Relaxed point defects in As6Si5O25 (R3)

Each is one defect in a periodic cell, named by the atoms that it adds and removes. Nearby atoms may have rearranged, and its site needn't be the most stable one. Unless it was free, the lattice is the bulk crystal's, which may come from another functional.

One O vacancy (As18O74Si15), relaxed in r2SCAN:
107
Lattice="-4.0579 -2.3428 -8.4003 -12.1736 -7.0285 0 4.0579 16.3997 8.4003" pbc="T T T"
O -5.524 -1.824 -7.486
O -15.033 -8.506 -7.375
O -9.618 -4.947 -6.401
O -7.589 -3.284 -6.397
O -3.237 1.066 -6.439
As -11.185 -4.356 -6.064
As -6.275 -2.221 -6.051
As -14.801 -7.559 -5.933
Si -8.12 -4.688 -5.765
O -6.895 -0.727 -5.617
O -12.176 -5.634 -5.545
O -4.073 -0.928 -4.959
O -10.897 -3.151 -4.92
O -13.504 -3.09 -4.899
O -5.402 -3.112 -4.906
As -8.117 -0.027 -4.426
O -4.104 2.325 -4.21
As -4.062 -2.303 -3.768
As -12.189 -2.346 -3.736
O -8.226 -1.535 -3.495
O -6.773 0.639 -3.488
O -9.374 0.809 -3.49
O -4.145 5.532 -3.481
O -13.304 -6.22 -3.448
O -10.847 -1.687 -2.863
O -8.182 3.162 -2.876
O -6.766 5.337 -2.86
O -12.248 -3.832 -2.841
O -5.307 -1.552 -2.812
O -13.416 -1.533 -2.825
Si -12.166 2.345 -2.605
Si -4.074 2.323 -2.58
Si -9.333 -1.935 -2.357
Si -9.165 1.981 -2.365
Si -1.796 6.941 -2.351
Si -13.2 -5.021 -2.309
Si -5.871 -0.117 -2.345
Si -5.249 5.12 -2.347
O -10.659 2.512 -2.064
O -2.55 2.45 -2.063
O -9.017 -3.486 -2.026
O -12.788 0.971 -2.039
O -4.704 0.951 -2.017
O -4.921 3.575 -2.015
O -12.411 -5.515 -0.998
O -9.291 -1.006 -1.032
O -6.721 -0.533 -1.029
O -8.414 1.474 -1.024
O -5.221 6.075 -1.038
O -2.634 6.535 -1.026
O -4.324 8.545 -1.019
As -8.144 -0.022 -0.145
As -4.063 7.047 -0.144
O 0.195 12.504 0.936
O -7.946 -1.581 0.952
O -9.535 0.544 0.968
O -6.922 0.865 0.967
O -3.917 5.531 0.96
O -5.492 7.648 0.966
O -2.864 7.952 0.974
O -7.196 3.46 1.929
O -9.611 4.432 1.938
O -1.529 4.486 1.942
O -7.56 6.042 1.923
O 0.547 6.037 1.975
O -3.139 10.526 1.978
As -6.897 1.827 2.338
As -3.089 5.024 2.327
As -6.321 7.148 2.327
As 0.999 12.052 2.333
As -10.371 0.094 2.352
As -2.849 8.887 2.364
Si -8.124 4.644 2.578
Si -0.021 4.614 2.597
O -7.1 8.624 2.668
O -5.309 1.607 2.789
O -4.083 3.773 2.803
O -1.268 8.65 2.829
O 1.218 8.623 2.786
O 0.009 10.78 2.785
O -8.1 1.491 3.484
O -5.453 6.336 3.524
O -2.807 6.259 3.459
O -4.063 8.531 3.499
O 1.329 13.243 3.48
As 0.003 9.377 3.98
As -7.915 9.435 4.087
O -8.098 4.653 4.161
O -4.061 11.677 4.219
As -4.04 7.007 4.666
O -8.269 7.866 4.76
O -6.543 10.014 4.915
O 1.373 10.031 4.896
O -1.231 10.234 4.925
O -0.03 12.6 5.54
O 1.336 14.77 5.532
O -5.249 7.805 5.623
Si -4.008 11.724 5.85
Si -1.008 11.417 6.039
Si 2.849 14.524 6.014
Si -5.712 9.257 6.143
O -8.986 5.944 6.289
O -4.536 10.31 6.438
O -2.501 11.951 6.355
O 3.007 15.453 7.31
O -6.643 8.883 7.38
As -8.063 9.397 8.313
